Relaxed structures from a DFT study of Ag at the Σ5 (310)[001] symmetric tilt grain boundary in fcc Cu

They can include metastable forms and reference structures, such as a clean host or a free molecule. Learned potentials proposed many of the starting structures, and made any amorphous part.

A bicrystal and its third vector (AgCu159), relaxed in r2SCAN:
160
Lattice="7.1513 5.6536 0 -7.1513 5.6536 0 0 0 23.1793" pbc="T T T"
Cu 0.897 0.91 0
Cu -4.467 4.726 0
Cu -0.892 4.727 0
Cu 2.684 4.726 0
Cu -2.679 6.564 0
Cu 0.895 6.564 0
Cu 4.472 6.564 0
Cu -0.892 10.38 0
Cu -2.679 3.143 1.143
Cu 0.896 3.143 1.143
Cu -2.679 8.796 1.144
Cu 0.896 8.797 1.143
Cu -0.891 1.415 1.551
Cu -4.467 7.069 1.553
Cu -0.892 7.069 1.553
Cu 2.683 7.069 1.551
Cu -6.255 5.367 2.089
Cu -2.68 5.366 2.089
Cu 0.895 5.366 2.089
Cu 4.472 5.366 2.088
Cu -4.467 3.706 2.69
Cu -0.891 3.706 2.69
Cu 2.684 3.707 2.691
Cu -0.891 9.36 2.691
Cu 0.896 1.964 3.274
Cu -2.68 7.617 3.275
Cu 0.896 7.618 3.274
Cu 4.471 7.617 3.273
Cu -4.466 5.94 3.809
Cu -0.892 5.94 3.809
Cu 2.683 5.941 3.807
Cu 6.26 5.941 3.806
Cu -2.68 4.246 4.368
Cu 0.894 4.247 4.369
Cu 4.472 4.247 4.365
Cu 0.898 9.901 4.368
Cu -0.893 2.548 4.946
Cu 2.684 2.547 4.946
Cu -0.891 8.2 4.946
Cu 2.686 8.201 4.946
Cu 0.897 0.847 5.509
Cu -2.68 6.498 5.512
Cu 0.895 6.5 5.509
Cu 4.471 6.499 5.508
Cu -4.462 4.811 6.065
Cu -0.896 4.811 6.065
Cu 2.685 4.81 6.058
Cu -0.892 10.464 6.057
Cu -2.68 3.111 6.629
Cu 0.893 3.109 6.623
Cu -2.68 8.763 6.621
Cu 0.899 8.763 6.623
Cu -0.897 1.407 7.201
Cu -4.464 7.064 7.205
Cu -0.895 7.064 7.205
Cu 2.69 7.061 7.201
Cu -6.253 5.369 7.755
Cu -2.68 5.376 7.78
Cu 0.894 5.369 7.755
Cu 4.472 5.365 7.766
Cu -4.462 3.69 8.304
Cu -0.896 3.69 8.304
Cu 2.686 3.694 8.29
Cu -0.893 9.348 8.29
Cu 0.888 1.947 8.868
Cu -2.68 7.626 8.888
Cu 0.904 7.601 8.868
Cu 4.471 7.596 8.89
Cu -4.478 5.948 9.489
Cu -0.88 5.947 9.489
Cu 2.685 5.935 9.478
Cu 6.259 5.935 9.478
Cu -2.68 4.213 10.028
Cu 4.472 4.245 10.045
Cu 0.891 4.252 10
Cu 0.901 9.906 10
Cu -0.88 2.492 10.44
Cu 2.63 2.553 10.431
Cu 2.672 8.146 10.44
Cu -0.838 8.206 10.431
Cu 0.916 0.927 11.589
Cu -4.499 4.691 11.587
Cu -0.859 4.692 11.587
Cu 2.663 4.77 11.588
Ag -2.679 6.63 11.589
Cu 0.877 6.581 11.59
Cu 4.472 6.584 11.588
Cu -0.87 10.424 11.588
Cu -0.878 2.494 12.738
Cu 2.631 2.554 12.748
Cu 2.673 8.148 12.738
Cu -0.838 8.207 12.748
Cu -2.679 4.214 13.147
Cu 4.473 4.245 13.13
Cu 0.892 4.253 13.175
Cu 0.902 9.906 13.175
Cu -4.478 5.947 13.688
Cu -0.88 5.947 13.689
Cu 2.685 5.935 13.699
Cu 6.259 5.935 13.699
Cu 0.889 1.948 14.309
Cu -2.679 7.626 14.289
Cu 0.905 7.602 14.309
Cu 4.473 7.597 14.287
Cu -4.462 3.69 14.874
Cu -0.896 3.69 14.874
Cu 2.686 3.695 14.888
Cu -0.893 9.349 14.888
Cu -6.252 5.37 15.422
Cu -2.679 5.376 15.396
Cu 0.895 5.37 15.422
Cu 4.473 5.365 15.411
Cu -0.897 1.408 15.976
Cu -4.463 7.064 15.972
Cu -0.895 7.064 15.972
Cu 2.69 7.061 15.976
Cu -2.679 3.111 16.548
Cu 0.894 3.11 16.555
Cu -2.679 8.763 16.556
Cu 0.9 8.763 16.554
Cu -4.463 4.811 17.114
Cu -0.896 4.811 17.114
Cu 2.685 4.811 17.121
Cu -0.892 10.465 17.121
Cu 0.898 0.847 17.667
Cu -2.678 6.498 17.664
Cu 0.896 6.5 17.668
Cu 4.473 6.499 17.669
Cu -0.893 2.548 18.232
Cu 2.684 2.547 18.232
Cu -0.891 8.201 18.232
Cu 2.686 8.201 18.232
Cu -2.679 4.247 18.81
Cu 0.895 4.248 18.81
Cu 4.472 4.248 18.813
Cu 0.898 9.901 18.81
Cu -4.466 5.94 19.37
Cu -0.892 5.94 19.37
Cu 2.683 5.941 19.372
Cu 6.261 5.941 19.372
Cu 0.897 1.964 19.904
Cu -2.679 7.617 19.903
Cu 0.897 7.618 19.904
Cu 4.472 7.617 19.905
Cu -4.467 3.706 20.489
Cu -0.892 3.706 20.489
Cu 2.683 3.706 20.489
Cu -0.891 9.36 20.489
Cu -6.253 5.367 21.089
Cu -2.679 5.367 21.089
Cu 0.896 5.367 21.089
Cu 4.473 5.367 21.09
Cu -0.891 1.415 21.628
Cu -4.467 7.069 21.626
Cu -0.892 7.069 21.626
Cu 2.683 7.069 21.627
Cu -2.679 3.143 22.035
Cu 0.896 3.143 22.035
Cu -2.679 8.796 22.035
Cu 0.896 8.797 22.035

A bicrystal and its third vector (Cu160), relaxed in r2SCAN:
160
Lattice="7.1513 5.6536 0 -7.1513 5.6536 0 0 0 23.1467" pbc="T T T"
Cu 0.894 0.907 0
Cu -4.47 4.724 0
Cu -0.894 4.724 0
Cu 2.682 4.724 0
Cu -2.682 6.561 0
Cu 0.894 6.561 0
Cu 4.47 6.561 0
Cu -0.894 10.377 0
Cu -2.682 3.14 1.144
Cu 0.894 3.14 1.144
Cu -2.682 8.794 1.144
Cu 0.894 8.794 1.144
Cu -0.894 1.413 1.552
Cu -4.47 7.066 1.552
Cu -0.894 7.066 1.552
Cu 2.682 7.066 1.552
Cu -6.257 5.364 2.09
Cu -2.682 5.364 2.09
Cu 0.894 5.364 2.09
Cu 4.47 5.364 2.09
Cu -4.47 3.704 2.691
Cu -0.894 3.704 2.691
Cu 2.682 3.704 2.691
Cu -0.894 9.358 2.691
Cu 0.894 1.962 3.275
Cu -2.682 7.615 3.275
Cu 0.894 7.615 3.275
Cu 4.47 7.615 3.275
Cu -4.47 5.939 3.808
Cu -0.894 5.939 3.808
Cu 2.682 5.939 3.808
Cu 6.257 5.939 3.808
Cu -2.682 4.245 4.369
Cu 0.894 4.245 4.369
Cu 4.47 4.245 4.369
Cu 0.894 9.899 4.369
Cu -0.894 2.546 4.947
Cu 2.682 2.546 4.947
Cu -0.894 8.199 4.947
Cu 2.682 8.199 4.947
Cu 0.894 0.844 5.511
Cu -2.682 6.498 5.511
Cu 0.894 6.498 5.511
Cu 4.47 6.498 5.511
Cu -4.47 4.809 6.062
Cu -0.894 4.809 6.062
Cu 2.682 4.809 6.062
Cu -0.894 10.463 6.062
Cu -2.682 3.108 6.626
Cu 0.894 3.108 6.626
Cu -2.682 8.762 6.626
Cu 0.894 8.762 6.626
Cu -0.894 1.408 7.205
Cu -4.47 7.062 7.205
Cu -0.894 7.062 7.205
Cu 2.682 7.062 7.205
Cu -6.257 5.368 7.765
Cu -2.682 5.368 7.765
Cu 0.894 5.368 7.765
Cu 4.47 5.368 7.765
Cu -4.47 3.692 8.299
Cu -0.894 3.692 8.299
Cu 2.682 3.692 8.299
Cu -0.894 9.346 8.299
Cu 0.894 1.95 8.883
Cu -2.682 7.603 8.883
Cu 0.894 7.603 8.883
Cu 4.47 7.603 8.883
Cu -4.47 5.943 9.483
Cu -0.894 5.943 9.483
Cu 2.682 5.943 9.483
Cu 6.257 5.943 9.483
Cu -2.682 4.241 10.021
Cu 0.894 4.241 10.021
Cu 4.47 4.241 10.021
Cu 0.894 9.894 10.021
Cu -0.894 2.513 10.43
Cu 2.682 2.513 10.43
Cu -0.894 8.167 10.43
Cu 2.682 8.167 10.43
Cu 0.894 0.93 11.573
Cu -4.47 4.747 11.573
Cu -0.894 4.747 11.573
Cu 2.682 4.747 11.573
Cu -2.682 6.584 11.573
Cu 0.894 6.584 11.573
Cu 4.47 6.584 11.573
Cu -0.894 10.4 11.573
Cu -0.894 2.513 12.717
Cu 2.682 2.513 12.717
Cu -0.894 8.167 12.717
Cu 2.682 8.167 12.717
Cu -2.682 4.241 13.126
Cu 0.894 4.241 13.126
Cu 4.47 4.241 13.126
Cu 0.894 9.894 13.126
Cu -4.47 5.943 13.663
Cu -0.894 5.943 13.663
Cu 2.682 5.943 13.663
Cu 6.257 5.943 13.663
Cu 0.894 1.95 14.264
Cu -2.682 7.603 14.264
Cu 0.894 7.603 14.264
Cu 4.47 7.603 14.264
Cu -4.47 3.692 14.848
Cu -0.894 3.692 14.848
Cu 2.682 3.692 14.848
Cu -0.894 9.346 14.848
Cu -6.257 5.368 15.382
Cu -2.682 5.368 15.382
Cu 0.894 5.368 15.382
Cu 4.47 5.368 15.382
Cu -0.894 1.408 15.942
Cu -4.47 7.062 15.942
Cu -0.894 7.062 15.942
Cu 2.682 7.062 15.942
Cu -2.682 3.108 16.52
Cu 0.894 3.108 16.52
Cu -2.682 8.762 16.52
Cu 0.894 8.762 16.52
Cu -4.47 4.809 17.085
Cu -0.894 4.809 17.085
Cu 2.682 4.809 17.085
Cu -0.894 10.463 17.085
Cu 0.894 0.844 17.635
Cu -2.682 6.498 17.635
Cu 0.894 6.498 17.635
Cu 4.47 6.498 17.635
Cu -0.894 2.546 18.2
Cu 2.682 2.546 18.2
Cu -0.894 8.199 18.2
Cu 2.682 8.199 18.2
Cu -2.682 4.245 18.778
Cu 0.894 4.245 18.778
Cu 4.47 4.245 18.778
Cu 0.894 9.899 18.778
Cu -4.47 5.939 19.338
Cu -0.894 5.939 19.338
Cu 2.682 5.939 19.338
Cu 6.257 5.939 19.338
Cu 0.894 1.962 19.872
Cu -2.682 7.615 19.872
Cu 0.894 7.615 19.872
Cu 4.47 7.615 19.872
Cu -4.47 3.704 20.456
Cu -0.894 3.704 20.456
Cu 2.682 3.704 20.456
Cu -0.894 9.358 20.456
Cu -6.257 5.364 21.057
Cu -2.682 5.364 21.057
Cu 0.894 5.364 21.057
Cu 4.47 5.364 21.057
Cu -0.894 1.413 21.594
Cu -4.47 7.066 21.594
Cu -0.894 7.066 21.594
Cu 2.682 7.066 21.594
Cu -2.682 3.14 22.003
Cu 0.894 3.14 22.003
Cu -2.682 8.794 22.003
Cu 0.894 8.794 22.003

A bicrystal and its third vector (AgCu79), relaxed in r2SCAN:
80
Lattice="3.5757 5.6536 0.0002 -3.5757 5.6536 0.0001 0.0002 0.0006 23.2327" pbc="T T T"
Cu -0.893 4.718 0
Cu 2.684 4.717 0.001
Cu -2.68 6.556 0.001
Cu 0.896 6.555 0.001
Cu 0.895 3.138 1.145
Cu 0.895 8.791 1.145
Cu -0.893 1.411 1.555
Cu -0.893 7.064 1.555
Cu -2.681 5.362 2.091
Cu 0.895 5.362 2.092
Cu -0.892 3.703 2.693
Cu -0.894 9.356 2.695
Cu 0.895 1.961 3.277
Cu 0.895 7.615 3.278
Cu -0.893 5.939 3.812
Cu 2.682 5.939 3.812
Cu -2.681 4.247 4.37
Cu 0.895 4.247 4.376
Cu -0.891 2.546 4.951
Cu -0.895 8.199 4.951
Cu -2.681 6.498 5.516
Cu 0.895 6.502 5.517
Cu -0.894 4.813 6.066
Cu 2.684 4.812 6.066
Cu 0.895 3.109 6.635
Cu 0.895 8.772 6.624
Cu -0.887 1.411 7.209
Cu -0.898 7.064 7.21
Cu -2.68 5.38 7.779
Cu 0.895 5.369 7.766
Cu -0.893 3.697 8.304
Cu -0.892 9.351 8.304
Cu 0.895 1.956 8.908
Cu 0.895 7.617 8.856
Cu -0.858 5.946 9.499
Cu 2.648 5.946 9.499
Cu 0.896 4.218 10.026
Cu -2.68 4.278 10.026
Cu -0.964 2.542 10.451
Cu -0.82 8.195 10.451
Cu -0.854 4.721 11.617
Cu 2.645 4.721 11.617
Cu 0.896 6.574 11.618
Ag -2.68 6.651 11.617
Cu -0.963 2.541 12.783
Cu -0.819 8.193 12.783
Cu 0.896 4.217 13.208
Cu -2.68 4.277 13.208
Cu -0.856 5.945 13.737
Cu 2.65 5.945 13.736
Cu 0.897 1.954 14.327
Cu 0.897 7.616 14.379
Cu -0.891 3.696 14.93
Cu -0.891 9.35 14.93
Cu -2.679 5.378 15.455
Cu 0.897 5.367 15.469
Cu -0.886 1.41 16.025
Cu -0.896 7.063 16.026
Cu 0.897 3.108 16.6
Cu 0.897 8.77 16.611
Cu -0.892 4.811 17.168
Cu 2.686 4.811 17.168
Cu -2.679 6.497 17.719
Cu 0.897 6.5 17.718
Cu -0.89 2.545 18.283
Cu -0.893 8.199 18.284
Cu -2.679 4.246 18.864
Cu 0.897 4.246 18.859
Cu -0.891 5.939 19.423
Cu 2.684 5.938 19.423
Cu 0.897 1.961 19.957
Cu 0.897 7.615 19.957
Cu -0.891 3.702 20.54
Cu -0.892 9.356 20.541
Cu -2.679 5.362 21.143
Cu 0.897 5.362 21.143
Cu -0.891 1.41 21.679
Cu -0.892 7.064 21.68
Cu 0.896 3.138 22.089
Cu 0.897 8.791 22.089

A bicrystal and its third vector (Cu80), relaxed in r2SCAN:
80
Lattice="3.5757 5.6536 0 -3.5757 5.6536 0 0 0 23.1583" pbc="T T T"
Cu -0.894 4.717 0
Cu 2.682 4.717 0
Cu -2.682 6.555 0
Cu 0.894 6.555 0
Cu 0.894 3.136 1.144
Cu 0.894 8.789 1.144
Cu -0.894 7.062 1.554
Cu 2.682 7.062 1.554
Cu -2.682 5.361 2.091
Cu 0.894 5.361 2.091
Cu -0.894 3.701 2.693
Cu -0.894 9.355 2.693
Cu 0.894 1.959 3.276
Cu 0.894 7.613 3.276
Cu -0.894 5.937 3.811
Cu 2.682 5.937 3.811
Cu -2.682 4.244 4.372
Cu 0.894 4.244 4.372
Cu -0.894 2.544 4.95
Cu -0.894 8.198 4.95
Cu -2.682 6.498 5.514
Cu 0.894 6.498 5.514
Cu -0.894 4.81 6.065
Cu 2.682 4.81 6.065
Cu 0.894 3.109 6.629
Cu 0.894 8.763 6.629
Cu -0.894 7.063 7.207
Cu 2.682 7.063 7.207
Cu -2.682 5.37 7.768
Cu 0.894 5.37 7.768
Cu -0.894 3.694 8.303
Cu -0.894 9.348 8.303
Cu 0.894 1.952 8.886
Cu 0.894 7.606 8.886
Cu -0.894 5.947 9.488
Cu 2.682 5.947 9.488
Cu -2.682 4.245 10.025
Cu 0.894 4.245 10.025
Cu -0.894 2.518 10.435
Cu -0.894 8.172 10.435
Cu -0.894 4.752 11.579
Cu 2.682 4.752 11.579
Cu -2.682 6.59 11.579
Cu 0.894 6.59 11.579
Cu -0.894 2.518 12.723
Cu -0.894 8.172 12.723
Cu -2.682 4.245 13.133
Cu 0.894 4.245 13.133
Cu -0.894 5.947 13.67
Cu 2.682 5.947 13.67
Cu 0.894 1.952 14.272
Cu 0.894 7.606 14.272
Cu -0.894 3.694 14.856
Cu -0.894 9.348 14.856
Cu -2.682 5.37 15.39
Cu 0.894 5.37 15.39
Cu -0.894 7.063 15.951
Cu 2.682 7.063 15.951
Cu 0.894 3.109 16.529
Cu 0.894 8.763 16.529
Cu -0.894 4.81 17.093
Cu 2.682 4.81 17.093
Cu -2.682 6.498 17.644
Cu 0.894 6.498 17.644
Cu -0.894 2.544 18.209
Cu -0.894 8.198 18.209
Cu -2.682 4.244 18.786
Cu 0.894 4.244 18.786
Cu -0.894 5.937 19.348
Cu 2.682 5.937 19.348
Cu 0.894 1.959 19.882
Cu 0.894 7.613 19.882
Cu -0.894 3.701 20.465
Cu -0.894 9.355 20.465
Cu -2.682 5.361 21.067
Cu 0.894 5.361 21.067
Cu -0.894 7.062 21.604
Cu 2.682 7.062 21.604
Cu 0.894 3.136 22.014
Cu 0.894 8.789 22.014

A bicrystal and its third vector (AgCu39), relaxed in r2SCAN:
{"group": "Pmm2", "cell": {"a": 3.576, "b": 23.287, "c": 5.654}, "sites": [["Ag", "1d", 0.5, 0.5, 0.8261], ["Cu", "1a", 0, 0, 0.167], ["Cu", "1b", 0, 0.5, 0.1697], ["Cu", "1c", 0.5, 0, 0.8414], ["Cu", "2g", 0, 0.0666, 0.7504], ["Cu", "2g", 0, 0.1155, 0.3451], ["Cu", "2g", 0, 0.1635, 0.9495], ["Cu", "2g", 0, 0.2125, 0.5496], ["Cu", "2g", 0, 0.2603, 0.1482], ["Cu", "2g", 0, 0.3095, 0.7499], ["Cu", "2g", 0, 0.3562, 0.3453], ["Cu", "2g", 0, 0.4077, 0.9483], ["Cu", "2g", 0, 0.4488, 0.5455], ["Cu", "2h", 0.5, 0.0491, 0.4455], ["Cu", "2h", 0.5, 0.0897, 0.0516], ["Cu", "2h", 0.5, 0.1407, 0.6531], ["Cu", "2h", 0.5, 0.1876, 0.2487], ["Cu", "2h", 0.5, 0.2367, 0.8502], ["Cu", "2h", 0.5, 0.2845, 0.4487], ["Cu", "2h", 0.5, 0.3337, 0.0484], ["Cu", "2h", 0.5, 0.3813, 0.652], ["Cu", "2h", 0.5, 0.4304, 0.2481]]}

A bicrystal and its third vector (Cu40), relaxed in r2SCAN:
{"group": "Pmmn", "origin": 2, "cell": {"a": 3.576, "b": 23.139, "c": 5.654}, "sites": [["Cu", "2a", 0.25, 0.25, 0.1582], ["Cu", "2b", 0.25, 0.75, 0.1672], ["Cu", "4e", 0.25, 0.0119, 0.1491], ["Cu", "4e", 0.25, 0.0612, 0.7505], ["Cu", "4e", 0.25, 0.1085, 0.3464], ["Cu", "4e", 0.25, 0.1597, 0.9479], ["Cu", "4e", 0.25, 0.2006, 0.5541], ["Cu", "4e", 0.25, 0.5363, 0.5501], ["Cu", "4e", 0.25, 0.5855, 0.9501], ["Cu", "4e", 0.25, 0.6338, 0.3456], ["Cu", "4e", 0.25, 0.683, 0.751]]}
